Relaxed structures: I-42d AgGaS2(101) on I4/mcm TlInSe2(211)

2 cells of AgGaS2(101) on 1 of TlInSe2(211), with [1-1-1] along [1-1-1]; the film is strained by +2.8% and +0.6% in the plane and −2.1% along its normal. The learned potential PET-MAD placed the film on the substrate, for up to three pairs of terminations. DFT then relaxed up to 6 Å on each side of the interface, with the rest of the substrate held and the rest of the film rigid, and the same atoms of each slab alone.

The interface (20 Ag, 20 Ga, 14 In, 40 S, 28 Se and 14 Tl atoms), relaxed in r2SCAN+rVV10:
136
Lattice="6.6595 0 0 -1.3501 10.5094 0 0 0 60.48" pbc="T T F"
Tl 5.066 9.832 7.305
Se 2.881 4.249 7.545
Se -0.194 7.074 7.85
Se 1.447 10.318 7.971
In 5.301 4.916 8.1
Se 6.267 2.559 8.618
Tl 2.728 7.492 8.734
In 3.69 2.11 8.772
Tl 1.444 4.854 10.431
In 0.603 10.204 10.455
Se 4.69 9.804 10.667
Se 4.644 5.405 11.127
Se 2.87 1.979 11.286
Se 1.438 8.089 11.754
Tl 6.194 2.449 11.989
In 5.519 7.704 11.989
In 3.749 5.234 13.586
Tl 3.074 10.488 13.586
Se 1.167 4.856 13.83
Se 1.095 0.452 14.318
Se 4.634 7.545 14.451
Se 4.562 3.141 14.939
In 1.98 2.763 15.183
Tl 1.305 8.018 15.183
In 0.21 0.293 16.781
Tl -0.465 5.548 16.781
Se 2.936 10.425 17.025
Se 2.865 6.021 17.513
Se 1.095 2.604 17.646
Se -0.327 8.709 18.134
Tl 4.424 3.077 18.378
In 3.75 8.332 18.378
Tl 2.655 0.607 19.975
In 1.98 5.862 19.975
Se -0.603 5.484 20.219
Se 5.984 1.08 20.707
Se 2.865 8.173 20.841
Se 2.793 3.769 21.329
In 0.21 3.391 21.573
Tl -0.465 8.646 21.573
Tl 4.417 6.139 23.138
In 5.138 0.909 23.192
Se 2.544 0.539 23.435
Se 1.161 6.642 23.829
Se 6.015 3.223 24.042
Se 4.576 9.372 24.618
Tl 2.663 3.511 24.781
In 1.993 8.947 24.771
In 0.25 6.435 26.253
Se 4.308 6.197 26.412
Tl 0.786 1.076 26.626
Se 4.247 1.779 27.21
Se 1.061 8.726 27.206
Se 0.922 4.376 27.77
In 4.902 4.12 27.868
Tl 4.051 8.78 28.205
Ag 3.373 1.328 29.583
Ag 0.588 5.984 29.689
S 1.241 0.174 29.901
S 4.486 5.432 30.052
Ag 0.798 2.322 31.011
Ag 3.408 7.48 30.97
S 4.887 2.119 31.462
S 0.933 7.5 31.543
Ga -0.008 9.626 31.835
Ga 4.127 4.221 31.903
S 1.864 4.025 32.408
S 4.461 9.196 32.473
Ga 4.675 0.57 33.132
Ga 0.695 5.863 33.131
S 2.501 0.039 33.6
S 5.207 5.273 33.629
Ag 1.423 2.28 34.235
Ag 4.073 7.478 34.291
S 5.742 1.443 34.966
S 1.738 6.698 34.966
Ag 4.856 3.74 35.621
Ag 0.851 8.995 35.621
S 2.45 3.318 36.363
S 5.105 8.573 36.363
Ga 5.576 0.131 36.823
Ga 1.571 5.385 36.823
S -0.623 5.111 37.424
S 2.031 10.366 37.424
Ga 2.262 1.758 38.023
Ga 4.917 7.013 38.023
S 0.077 1.21 38.475
S 2.732 6.465 38.475
Ag 5.6 3.358 39.238
Ag 1.596 8.613 39.238
S 3.224 2.684 39.874
S -0.781 7.939 39.874
Ag 2.337 4.981 40.529
Ag 4.992 10.236 40.529
S -0.068 4.559 41.272
S 2.587 9.814 41.272
Ga 3.058 1.372 41.731
Ga 5.712 6.626 41.731
S 0.863 1.097 42.332
S 3.518 6.352 42.332
Ga -0.256 2.999 42.932
Ga 2.398 8.254 42.932
S 4.218 2.451 43.383
S 0.214 7.706 43.383
Ag 3.082 4.599 44.146
Ag -0.923 9.854 44.146
S 0.705 3.925 44.783
S 3.36 9.18 44.783
Ag 3.823 0.967 45.438
Ag -0.181 6.222 45.438
S 1.418 0.545 46.18
S 4.073 5.8 46.18
Ga 0.539 2.613 46.64
Ga 3.194 7.867 46.64
S 5.004 2.338 47.241
S 0.999 7.593 47.241
Ga 3.885 4.24 47.84
Ga -0.12 9.495 47.84
S 1.7 3.692 48.292
S 4.354 8.947 48.292
Ag 4.577 0.594 49.104
Ag 0.573 5.849 49.104
S 4.852 5.139 49.688
S 0.848 10.394 49.688
Ag 1.509 2.233 50.4
Ag 4.163 7.488 50.4
S 5.708 1.835 51.062
S 1.703 7.09 51.062
Ga 4.678 3.876 51.605
Ga 0.673 9.13 51.605
Ga 1.15 5.207 52.128
Ga 3.805 10.461 52.128
S 2.557 3.498 52.342
S 5.212 8.753 52.342
S 5.884 4.987 53.142
S 1.879 10.242 53.142

The strained slab of I-42d AgGaS2(101) alone (20 Ag, 20 Ga and 40 S atoms), relaxed in r2SCAN+rVV10:
80
Lattice="6.6595 0 0 -1.3501 10.5094 0 0 0 38.4" pbc="T T F"
S 1.329 0.013 7.54
S 3.983 5.268 7.54
Ag 3.381 1.08 7.939
Ag -0.624 6.335 7.939
Ag 0.882 2.141 8.805
Ag 3.536 7.396 8.805
S 5.028 2.165 9.234
S 1.023 7.42 9.235
Ga 4.064 4.269 9.53
Ga 0.058 9.524 9.53
S 1.873 3.92 10.213
S 4.527 9.175 10.213
Ga 4.733 0.544 10.853
Ga 0.728 5.799 10.854
S 5.217 5.229 11.297
S 1.212 10.483 11.297
Ag 1.45 2.162 12.017
Ag 4.105 7.416 12.018
S 5.747 1.434 12.691
S 1.743 6.689 12.691
Ag 4.861 3.732 13.347
Ag 0.856 8.986 13.347
S 2.455 3.309 14.089
S 5.11 8.564 14.089
Ga 5.581 0.122 14.549
Ga 1.576 5.377 14.549
S -0.618 5.103 15.15
S 2.036 10.357 15.15
Ga 2.267 1.75 15.749
Ga 4.922 7.005 15.749
S 0.082 1.202 16.201
S 2.737 6.456 16.201
Ag 5.605 3.349 16.963
Ag 1.601 8.604 16.963
S 3.229 2.675 17.6
S -0.776 7.93 17.6
Ag 2.342 4.973 18.255
Ag 4.997 10.227 18.255
S -0.063 4.55 18.997
S 2.591 9.805 18.997
Ga 3.062 1.363 19.457
Ga 5.717 6.618 19.457
S 0.868 1.089 20.058
S 3.522 6.344 20.058
Ga -0.252 2.991 20.657
Ga 2.403 8.246 20.657
S 4.223 2.443 21.109
S 0.219 7.697 21.109
Ag 3.087 4.59 21.872
Ag -0.918 9.845 21.872
S 0.71 3.916 22.508
S 3.365 9.171 22.508
Ag 3.828 0.959 23.164
Ag -0.177 6.214 23.164
S 1.423 0.537 23.906
S 4.078 5.791 23.906
Ga 0.544 2.604 24.366
Ga 3.199 7.859 24.366
S 5.009 2.33 24.966
S 1.004 7.585 24.966
Ga 3.889 4.232 25.566
Ga -0.115 9.487 25.566
S 1.705 3.684 26.017
S 4.359 8.938 26.017
Ag 4.582 0.586 26.829
Ag 0.577 5.84 26.829
S 4.857 5.13 27.413
S 0.852 10.385 27.413
Ag 1.514 2.225 28.126
Ag 4.168 7.479 28.126
S 5.713 1.827 28.788
S 1.708 7.081 28.788
Ga 4.682 3.867 29.33
Ga 0.678 9.122 29.33
Ga 1.155 5.198 29.854
Ga 3.81 10.453 29.854
S 2.562 3.49 30.068
S 5.217 8.745 30.068
S 5.889 4.979 30.867
S 1.884 10.233 30.867

The interface (20 Ag, 20 Ga, 14 In, 40 S, 28 Se and 14 Tl atoms), relaxed in r2SCAN+rVV10:
136
Lattice="6.6595 0 0 -1.3501 10.5094 0 0 0 60.48" pbc="T T F"
Tl 5.066 9.832 7.331
Se 2.881 4.249 7.572
Se -0.194 7.074 7.877
Se 1.447 10.318 7.997
In 5.301 4.916 8.126
Se 6.267 2.559 8.645
In 3.69 2.11 8.799
Tl 2.728 7.492 8.761
Tl 1.444 4.854 10.457
In 0.603 10.204 10.481
Se 4.69 9.804 10.694
Se 4.644 5.405 11.153
Se 2.87 1.979 11.313
Se 1.438 8.089 11.781
Tl 6.194 2.449 12.015
In 5.519 7.704 12.015
In 3.749 5.234 13.613
Tl 3.074 10.488 13.613
Se 1.167 4.856 13.857
Se 1.095 0.452 14.345
Se 4.634 7.545 14.478
Se 4.562 3.141 14.966
In 1.98 2.763 15.21
Tl 1.305 8.018 15.21
In 0.21 0.293 16.807
Tl -0.465 5.548 16.807
Se 2.936 10.425 17.051
Se 2.865 6.021 17.539
Se 1.095 2.604 17.672
Se -0.327 8.709 18.16
Tl 4.424 3.077 18.405
In 3.75 8.332 18.405
Tl 2.655 0.607 20.002
In 1.98 5.862 20.002
Se -0.603 5.484 20.246
Se 5.984 1.08 20.734
Se 2.865 8.173 20.867
Se 2.793 3.769 21.355
In 0.21 3.391 21.599
Tl -0.465 8.646 21.599
In 5.183 0.888 23.219
Tl 4.45 6.178 23.2
Se 2.575 0.599 23.349
Se 1.067 6.572 23.997
Se 6.021 3.213 24.086
Se 4.562 9.29 24.544
Tl 2.578 3.568 24.628
In 1.977 8.966 24.648
In 0.076 6.704 26.418
Se 4.199 6.042 26.548
Se 0.973 9.041 27.02
Tl 1.288 1.447 27.149
Se 4.783 1.455 27.558
In 5.024 4.051 27.963
Se 0.829 4.989 28.323
Tl 3.861 8.684 28.288
S -0.247 8.401 29.946
Ga 4.847 1.464 30.036
S 3.748 3.512 30.028
Ga 0.812 6.471 30.38
S 0.452 1.542 30.476
S 3.033 6.904 30.74
Ga 0.119 10.161 31.304
S 3.703 0.233 31.608
Ga 4.146 5.114 31.592
S -0.294 5.378 32.042
Ag 0.795 3.068 32.475
Ag 3.484 8.629 32.576
S -0.848 9.408 33.246
S 3.073 4.094 33.307
Ag 3.937 1.686 33.754
Ag -0.027 7.111 33.93
S 6.347 2.239 34.633
S 2.401 7.527 34.625
Ga 0.582 0.194 35.109
Ga 3.237 5.449 35.109
S 2.777 0.468 35.71
S 5.431 5.723 35.71
Ga -0.109 3.821 36.309
Ga 2.546 9.076 36.309
S 2.076 4.369 36.761
S 4.731 9.624 36.761
Ag 3.213 2.221 37.524
Ag -0.792 7.476 37.524
S 5.589 2.896 38.16
S 1.584 8.15 38.16
Ag 6.476 0.598 38.816
Ag 2.471 5.853 38.816
S 2.222 1.02 39.558
S 4.876 6.275 39.558
Ga 5.755 4.208 40.017
Ga 1.751 9.463 40.017
S 1.291 4.482 40.619
S 3.945 9.737 40.619
Ga 2.41 2.58 41.218
Ga 5.065 7.835 41.218
S 4.595 3.128 41.67
S 0.59 8.383 41.67
Ag 5.731 0.981 42.432
Ag 1.726 6.235 42.432
S 1.448 1.655 43.069
S 4.103 6.909 43.069
Ag 4.99 4.612 43.724
Ag 0.985 9.867 43.724
S 0.735 5.034 44.466
S 3.39 10.289 44.466
Ga 1.615 2.967 44.926
Ga 4.269 8.222 44.926
S 3.809 3.241 45.527
S -0.196 8.496 45.527
Ga 4.928 1.339 46.126
Ga 0.924 6.594 46.126
S 0.454 1.887 46.578
S 3.108 7.142 46.578
Ag 4.245 4.994 47.341
Ag 0.24 10.249 47.341
S 3.967 0.414 47.977
S -0.038 5.668 47.977
Ag 0.795 3.35 48.665
Ag 3.45 8.604 48.665
S 3.202 3.818 49.367
S -0.803 9.072 49.367
Ga 4.07 1.75 49.817
Ga 0.065 7.005 49.817
S 6.258 1.997 50.469
S 2.254 7.252 50.469
Ga 0.649 0.05 51.142
Ga 3.304 5.305 51.142
S 2.925 0.523 51.417
S 5.579 5.778 51.417
Ag 0.509 3.847 51.873
Ag 3.164 9.102 51.873
Ag 2.876 2.501 52.695
Ag 5.531 7.756 52.695
S 2.477 4.764 53.144
S 5.131 10.018 53.144

The strained slab of I-42d AgGaS2(101) alone (20 Ag, 20 Ga and 40 S atoms), relaxed in r2SCAN+rVV10:
80
Lattice="6.6595 0 0 -1.3501 10.5094 0 0 0 38.4" pbc="T T F"
S 3.837 3.418 7.528
S -0.165 8.672 7.527
S 0.383 1.695 8.343
S 3.039 6.95 8.343
Ga 4.825 1.752 8.538
Ga 0.822 7.006 8.539
Ga 4.032 5.041 9.068
Ga 0.026 10.295 9.067
S 3.637 0.185 9.597
S -0.366 5.438 9.595
Ag 0.836 3.263 10.301
Ag 3.49 8.519 10.301
S 3.121 4.142 10.985
S -0.885 9.396 10.984
Ag 3.958 1.803 11.575
Ag -0.048 7.056 11.572
S 6.367 2.256 12.369
S 2.362 7.51 12.37
Ga 0.582 0.195 12.838
Ga 3.237 5.449 12.838
S 2.777 0.469 13.439
S 5.431 5.723 13.439
Ga -0.109 3.821 14.038
Ga 2.546 9.076 14.038
S 2.076 4.37 14.49
S 4.731 9.624 14.49
Ag 3.213 2.222 15.252
Ag -0.792 7.477 15.252
S 5.589 2.896 15.889
S 1.584 8.151 15.889
Ag 6.476 0.599 16.544
Ag 2.471 5.854 16.544
S 2.222 1.021 17.287
S 4.876 6.276 17.287
Ga 5.755 4.208 17.746
Ga 1.751 9.463 17.746
S 1.291 4.482 18.347
S 3.945 9.737 18.347
Ga 2.41 2.58 18.947
Ga 5.065 7.835 18.947
S 4.595 3.129 19.398
S 0.59 8.383 19.398
Ag 5.731 0.981 20.161
Ag 1.726 6.236 20.161
S 1.448 1.655 20.797
S 4.103 6.91 20.797
Ag 4.99 4.612 21.453
Ag 0.985 9.867 21.453
S 0.735 5.035 22.195
S 3.39 10.289 22.195
Ga 1.614 2.967 22.654
Ga 4.269 8.222 22.654
S 3.809 3.241 23.256
S -0.196 8.496 23.256
Ga 4.928 1.339 23.855
Ga 0.924 6.594 23.855
S 0.454 1.888 24.307
S 3.108 7.142 24.307
Ag 4.245 4.995 25.069
Ag 0.24 10.249 25.069
S 3.967 0.414 25.706
S -0.038 5.669 25.706
Ag 0.795 3.35 26.394
Ag 3.449 8.605 26.394
S 3.202 3.818 27.095
S -0.803 9.073 27.095
Ga 4.07 1.75 27.546
Ga 0.065 7.005 27.546
S 6.258 1.997 28.198
S 2.254 7.252 28.198
Ga 0.649 0.051 28.871
Ga 3.304 5.305 28.871
S 2.925 0.524 29.146
S 5.579 5.779 29.146
Ag 0.509 3.847 29.602
Ag 3.164 9.102 29.602
Ag 2.876 2.502 30.424
Ag 5.531 7.756 30.424
S 2.477 4.764 30.873
S 5.131 10.019 30.873
